Relaxed crystal structures

BaZnGeS4 (I222), relaxed in r2SCAN:
{"group": "I222", "cell": {"a": 7.672, "b": 7.853, "c": 6.015}, "sites": [["Ba", "2a", 0, 0, 0], ["Zn", "2b", 0.5, 0, 0], ["Ge", "2d", 0, 0.5, 0], ["S", "8k", 0.1572, 0.6575, 0.2338]]}
